Relaxed structures from a DFT study of the etch step (*Ge)3GeH + HBr(g) → (*Ge)2GeHBr + *GeH (HBr breaking the Ge-Ge back bond) on Ge(111), with one H on each top Ge atom

They can include metastable forms, forms that only their symmetry keeps from distorting, and reference structures, such as a clean host or a free molecule. Many lattices were held, and may come from another functional. Learned potentials proposed many of the starting structures, and made any amorphous part.

A slab (1 Br, 54 Ge and 19 H atoms), relaxed in r2SCAN+rVV10 with the first 27 atoms held:
74
Lattice="11.9997 0 0 -5.9999 10.3921 0 0 0 25" pbc="T T F"
H 0 0 6
H 4 0 6
H 8 0 6
H -2 3.464 6
H 2 3.464 6
H 6 3.464 6
H -4 6.928 6
H 0 6.928 6
H 4 6.928 6
Ge 0 0 7.541
Ge 4 0 7.541
Ge 8 0 7.541
Ge -2 3.464 7.541
Ge 2 3.464 7.541
Ge 6 3.464 7.541
Ge -4 6.928 7.541
Ge 0 6.928 7.541
Ge 4 6.928 7.541
Ge 0 2.309 8.358
Ge 4 2.309 8.358
Ge 8 2.309 8.358
Ge -2 5.773 8.358
Ge 2 5.773 8.358
Ge 6 5.773 8.358
Ge -4 9.237 8.358
Ge 0 9.237 8.358
Ge 4 9.237 8.358
Ge 0 2.317 10.796
Ge 4 2.312 10.794
Ge 8.001 2.316 10.795
Ge -2.001 5.782 10.796
Ge 1.999 5.779 10.795
Ge 6 5.781 10.797
Ge -4.001 9.244 10.797
Ge -0.001 9.246 10.795
Ge 4 9.246 10.797
Ge 2.001 1.161 11.615
Ge 6.003 1.162 11.615
Ge 10.001 1.162 11.616
Ge 0 4.625 11.615
Ge 4.001 4.621 11.607
Ge 8.001 4.624 11.613
Ge -1.998 8.09 11.615
Ge 2 8.089 11.608
Ge 6 8.089 11.618
Ge 4.003 4.602 14.047
Ge 1.995 8.086 14.048
Ge 2.001 1.153 14.058
Ge 6.003 1.154 14.059
Ge 10.005 1.154 14.058
Ge 0.001 4.619 14.058
Ge 8.004 4.62 14.055
Ge -1.997 8.085 14.058
Ge 6.01 8.083 14.063
Ge 0.003 0 14.847
Ge 4.003 0.001 14.844
Ge -1.997 3.462 14.844
Ge 2.002 3.462 14.842
Ge 6.007 3.464 14.842
Ge -3.99 6.924 14.847
Ge 0.004 6.928 14.842
Ge 3.998 6.918 14.8
Ge 2.007 10.39 14.841
H 0.005 0.007 16.394
H -1.995 3.461 16.394
H 2.013 3.464 16.392
H 6.002 3.468 16.392
H -3.98 6.914 16.394
H 0.014 6.93 16.392
H 3.97 6.895 16.356
H -1.994 10.39 16.394
H 2.012 10.378 16.391
H 5.086 7.492 17.581
Br 5.898 7.991 18.652

A slab (1 Br, 54 Ge and 19 H atoms), relaxed in r2SCAN+rVV10 with the first 27 atoms held:
74
Lattice="11.9997 0 0 -5.9999 10.3921 0 0 0 25" pbc="T T F"
H 0 0 6
H 4 0 6
H 8 0 6
H -2 3.464 6
H 2 3.464 6
H 6 3.464 6
H -4 6.928 6
H 0 6.928 6
H 4 6.928 6
Ge 0 0 7.541
Ge 4 0 7.541
Ge 8 0 7.541
Ge -2 3.464 7.541
Ge 2 3.464 7.541
Ge 6 3.464 7.541
Ge -4 6.928 7.541
Ge 0 6.928 7.541
Ge 4 6.928 7.541
Ge 0 2.309 8.358
Ge 4 2.309 8.358
Ge 8 2.309 8.358
Ge -2 5.773 8.358
Ge 2 5.773 8.358
Ge 6 5.773 8.358
Ge -4 9.237 8.358
Ge 0 9.237 8.358
Ge 4 9.237 8.358
Ge 0.001 2.31 10.797
Ge 4.003 2.309 10.793
Ge 8.001 2.31 10.796
Ge -1.996 5.772 10.797
Ge 2.003 5.773 10.797
Ge 6.004 5.772 10.796
Ge -3.996 9.235 10.797
Ge 0.003 9.236 10.797
Ge 4.002 9.237 10.797
Ge 2.004 1.154 11.61
Ge 6.002 1.153 11.612
Ge 10.002 1.153 11.616
Ge 0.005 4.617 11.618
Ge 4.005 4.617 11.612
Ge 8.005 4.618 11.618
Ge -1.995 8.08 11.617
Ge 2.005 8.081 11.617
Ge 6.003 8.081 11.616
Ge 2.013 1.158 14.053
Ge 6.001 1.154 14.053
Ge 9.993 1.157 14.061
Ge 0.005 4.617 14.061
Ge 4.005 4.618 14.051
Ge 8 4.617 14.061
Ge -1.997 8.079 14.06
Ge 2.006 8.08 14.059
Ge 5.999 8.071 14.058
Ge -1.995 3.465 14.847
Ge 2.009 3.465 14.844
Ge 6 3.461 14.844
Ge -3.997 6.926 14.846
Ge 0.008 6.927 14.845
Ge 4.001 6.919 14.846
Ge -5.992 10.39 14.811
Ge -1.993 10.388 14.843
Ge 1.997 10.387 14.845
H 0.039 0.012 16.373
H 4.004 0.001 16.393
H 7.987 0.002 16.392
H -1.994 3.461 16.397
H 2.016 3.459 16.394
H 5.997 3.46 16.393
H 0.01 6.927 16.394
H 4.007 6.905 16.387
H 7.998 6.929 16.396
H 4.938 9.76 17.577
Br 4.114 9.273 18.644

A slab (1 Br, 54 Ge and 19 H atoms), relaxed in r2SCAN+rVV10 with the first 27 atoms held:
74
Lattice="11.9997 0 0 -5.9999 10.3921 0 0 0 25" pbc="T T F"
H 0 0 6
H 4 0 6
H 8 0 6
H -2 3.464 6
H 2 3.464 6
H 6 3.464 6
H -4 6.928 6
H 0 6.928 6
H 4 6.928 6
Ge 0 0 7.541
Ge 4 0 7.541
Ge 8 0 7.541
Ge -2 3.464 7.541
Ge 2 3.464 7.541
Ge 6 3.464 7.541
Ge -4 6.928 7.541
Ge 0 6.928 7.541
Ge 4 6.928 7.541
Ge 0 2.309 8.358
Ge 4 2.309 8.358
Ge 8 2.309 8.358
Ge -2 5.773 8.358
Ge 2 5.773 8.358
Ge 6 5.773 8.358
Ge -4 9.237 8.358
Ge 0 9.237 8.358
Ge 4 9.237 8.358
Ge 0.003 2.307 10.797
Ge 4.003 2.305 10.794
Ge 8.004 2.307 10.796
Ge -1.997 5.772 10.797
Ge 2.001 5.771 10.796
Ge 6.003 5.771 10.796
Ge -3.996 9.236 10.797
Ge 0.001 9.237 10.796
Ge 4.002 9.237 10.796
Ge 2.005 1.153 11.616
Ge 6.004 1.154 11.614
Ge 10.004 1.152 11.618
Ge 0.003 4.616 11.617
Ge 4.003 4.614 11.608
Ge 8.004 4.616 11.616
Ge -1.996 8.08 11.618
Ge 2.003 8.081 11.611
Ge 6.004 8.081 11.613
Ge 4.003 4.604 14.047
Ge 2.005 1.152 14.059
Ge 6.002 1.153 14.056
Ge 10.003 1.152 14.062
Ge 0.003 4.619 14.06
Ge 8.003 4.617 14.059
Ge -1.997 8.082 14.062
Ge 1.995 8.089 14.053
Ge 6.009 8.086 14.055
Ge 0.006 0 14.846
Ge 8.002 0.002 14.845
Ge -1.995 3.461 14.846
Ge 2.003 3.461 14.843
Ge 6.005 3.461 14.844
Ge -3.997 6.925 14.845
Ge 0.005 6.927 14.847
Ge 4.002 6.919 14.798
Ge -1.995 10.391 14.846
H 4.009 0 16.396
H -1.994 3.462 16.396
H 2.015 3.467 16.393
H 5.998 3.464 16.394
H 0.015 6.93 16.397
H 4.001 6.888 16.355
H 7.999 6.927 16.395
H -5.98 10.39 16.394
H 1.991 10.39 16.392
H 4.016 8.107 17.568
Br 4.049 9.075 18.628

A slab (1 Br, 54 Ge and 19 H atoms), relaxed in r2SCAN+rVV10 with the first 27 atoms held:
74
Lattice="11.9997 0 0 -5.9999 10.3921 0 0 0 25" pbc="T T F"
H 0 0 6
H 4 0 6
H 8 0 6
H -2 3.464 6
H 2 3.464 6
H 6 3.464 6
H -4 6.928 6
H 0 6.928 6
H 4 6.928 6
Ge 0 0 7.541
Ge 4 0 7.541
Ge 8 0 7.541
Ge -2 3.464 7.541
Ge 2 3.464 7.541
Ge 6 3.464 7.541
Ge -4 6.928 7.541
Ge 0 6.928 7.541
Ge 4 6.928 7.541
Ge 0 2.309 8.358
Ge 4 2.309 8.358
Ge 8 2.309 8.358
Ge -2 5.773 8.358
Ge 2 5.773 8.358
Ge 6 5.773 8.358
Ge -4 9.237 8.358
Ge 0 9.237 8.358
Ge 4 9.237 8.358
Ge -0.009 2.306 10.795
Ge 4.01 2.346 10.813
Ge 7.995 2.306 10.797
Ge -2.004 5.766 10.795
Ge 1.99 5.767 10.811
Ge 6.005 5.792 10.799
Ge 0.035 9.228 10.813
Ge 4.014 9.231 10.8
Ge -3.945 9.269 10.752
Ge 6.072 8.125 11.527
Ge 9.992 1.146 11.618
Ge 2.008 1.168 11.588
Ge 5.997 1.152 11.623
Ge -0.011 4.608 11.63
Ge 7.992 4.614 11.616
Ge -1.985 8.08 11.588
Ge 4.001 4.663 11.677
Ge 2.037 8.057 11.676
Ge 6.066 8.113 13.931
Ge 1.946 1.076 14.013
Ge -2.088 8.065 14.014
Ge 5.969 1.128 14.067
Ge 9.964 1.128 14.063
Ge 3.942 4.525 14.144
Ge -0.036 4.594 14.076
Ge 7.963 4.594 14.061
H 4.751 7.353 14.127
Ge 1.901 8.065 14.144
Ge 1.929 3.338 14.834
Ge -0.136 6.921 14.835
Ge 7.949 6.902 14.83
Ge 5.957 10.348 14.83
Ge -2.043 10.359 14.827
Ge 5.984 3.427 14.888
Ge 9.961 3.436 14.853
Ge 1.969 10.38 14.888
Ge 3.221 6.467 15.457
H 7.974 0.027 16.436
H 1.916 3.286 16.382
H 6.024 3.41 16.436
H 9.964 3.437 16.403
H 2.177 5.868 16.434
H -0.189 6.933 16.383
H 7.966 6.96 16.373
H -2.058 10.347 16.377
H 6.018 10.332 16.373
Br 4.698 7.322 17.079

A slab (1 Br, 54 Ge and 19 H atoms), relaxed in r2SCAN+rVV10 with the first 27 atoms held:
74
Lattice="11.9997 0 0 -5.9999 10.3921 0 0 0 25" pbc="T T F"
H 0 0 6
H 4 0 6
H 8 0 6
H -2 3.464 6
H 2 3.464 6
H 6 3.464 6
H -4 6.928 6
H 0 6.928 6
H 4 6.928 6
Ge 0 0 7.541
Ge 4 0 7.541
Ge 8 0 7.541
Ge -2 3.464 7.541
Ge 2 3.464 7.541
Ge 6 3.464 7.541
Ge -4 6.928 7.541
Ge 0 6.928 7.541
Ge 4 6.928 7.541
Ge 0 2.309 8.358
Ge 4 2.309 8.358
Ge 8 2.309 8.358
Ge -2 5.773 8.358
Ge 2 5.773 8.358
Ge 6 5.773 8.358
Ge -4 9.237 8.358
Ge 0 9.237 8.358
Ge 4 9.237 8.358
Ge 0.013 2.303 10.798
Ge 4 2.338 10.813
Ge 8.017 2.304 10.795
Ge -1.984 5.762 10.795
Ge 2.006 5.785 10.8
Ge 6.02 5.766 10.812
Ge -4.021 9.227 10.814
Ge 3.992 9.228 10.8
Ge -0.043 9.263 10.753
Ge 1.941 8.117 11.531
Ge 2.015 1.15 11.623
Ge 10.018 1.143 11.619
Ge 6.006 1.161 11.591
Ge 0.022 4.61 11.619
Ge 8.024 4.607 11.629
Ge -2 8.076 11.589
Ge 4.015 4.657 11.673
Ge 5.977 8.058 11.675
Ge 1.946 8.116 13.936
Ge 6.073 1.08 14.018
Ge -1.894 8.062 14.016
Ge 2.055 1.129 14.068
Ge 10.054 1.124 14.065
Ge 4.076 4.532 14.14
Ge 0.055 4.59 14.064
Ge 8.054 4.591 14.075
H 3.262 7.359 14.142
Ge 6.117 8.067 14.142
Ge 6.088 3.342 14.836
Ge -3.846 6.918 14.834
Ge 0.07 6.898 14.834
Ge 2.062 10.35 14.834
Ge -1.934 10.357 14.83
Ge -1.942 3.433 14.855
Ge 2.04 3.43 14.888
Ge -5.943 10.382 14.888
Ge 4.793 6.474 15.454
H 0.05 0.028 16.436
H 6.104 3.292 16.384
H -1.943 3.434 16.405
H 2.005 3.415 16.436
H 5.838 5.869 16.427
H -3.795 6.929 16.382
H 0.054 6.955 16.377
H -1.92 10.346 16.38
H 2.005 10.332 16.377
Br 3.324 7.322 17.087
